Relaxed point defects in Nb10C7 (C2/m)

Each is one defect in a periodic cell, named by the atoms that it adds and removes. Nearby atoms may have rearranged, and its site needn't be the most stable one. Unless it was free, the lattice is the bulk crystal's, which may come from another functional.

One interstitial Cl atom (C28ClNb40), relaxed in r2SCAN with the lattice free:
69
Lattice="-4.6155 7.8523 5.2028 4.6154 7.8523 -5.2027 -1.7626 0 -10.3651" pbc="T T T"
C 1.92 6.265 -12.948
C 1.92 9.433 -12.948
Nb 0.164 12.617 -11.735
Nb 0.064 6.255 -11.595
Nb 2.724 7.849 -11.574
Nb 0.064 9.443 -11.595
C -1.761 6.258 -10.344
C 1.003 7.849 -10.332
C -1.761 9.439 -10.344
Nb 1.784 6 -9.302
Nb 1.784 9.698 -9.302
Nb -0.839 1.59 -9.099
Nb -0.741 7.849 -9.119
Nb -0.839 14.108 -9.099
Nb -0.939 4.764 -8.959
Nb -0.939 10.934 -8.959
C 0.058 3.121 -7.773
C 0.064 6.254 -7.764
Cl 2.802 7.849 -7.766
C 0.064 9.444 -7.764
C 0.057 12.577 -7.773
C -2.695 4.697 -7.746
C -2.695 11.001 -7.746
Nb -1.708 3.065 -6.567
Nb 1.031 4.772 -6.558
Nb 1.031 10.926 -6.558
Nb -1.708 12.633 -6.567
Nb -4.451 10.934 -6.532
Nb -1.814 6.235 -6.406
Nb -4.649 7.849 -6.372
Nb -1.814 9.462 -6.406
Nb 0.723 7.849 -6.315
C -0.876 1.578 -5.153
C 1.864 6.267 -5.176
C 4.601 7.849 -5.2
C 1.864 9.431 -5.176
C -0.876 14.12 -5.153
C -3.629 6.258 -5.147
C -0.941 7.849 -5.115
C -3.629 9.439 -5.147
Nb 2.879 7.849 -3.958
Nb 0.026 6.233 -3.906
Nb -2.634 7.849 -3.929
Nb 0.026 9.464 -3.906
Nb -0.042 3.074 -3.771
Nb 2.696 4.781 -3.762
Nb 2.696 10.917 -3.762
Nb -0.043 12.624 -3.771
Nb -2.788 4.787 -3.743
Nb -2.788 10.911 -3.743
C -1.814 3.123 -2.563
C 0.931 4.725 -2.556
C -1.814 6.282 -2.563
C -1.814 9.416 -2.563
C 0.931 10.973 -2.556
C -1.814 12.575 -2.563
Nb -0.84 4.787 -1.383
Nb -0.84 10.911 -1.383
Nb -3.653 6.233 -1.22
Nb -0.994 7.849 -1.197
Nb -3.653 9.464 -1.22
Nb -0.796 1.846 -1.027
Nb -0.796 13.852 -1.027
C -2.687 7.849 -0.011
Nb -4.35 7.849 1.189
Nb -1.813 6.235 1.28
Nb -1.813 9.462 1.28
C -3.692 6.254 2.638
C -3.692 9.444 2.638
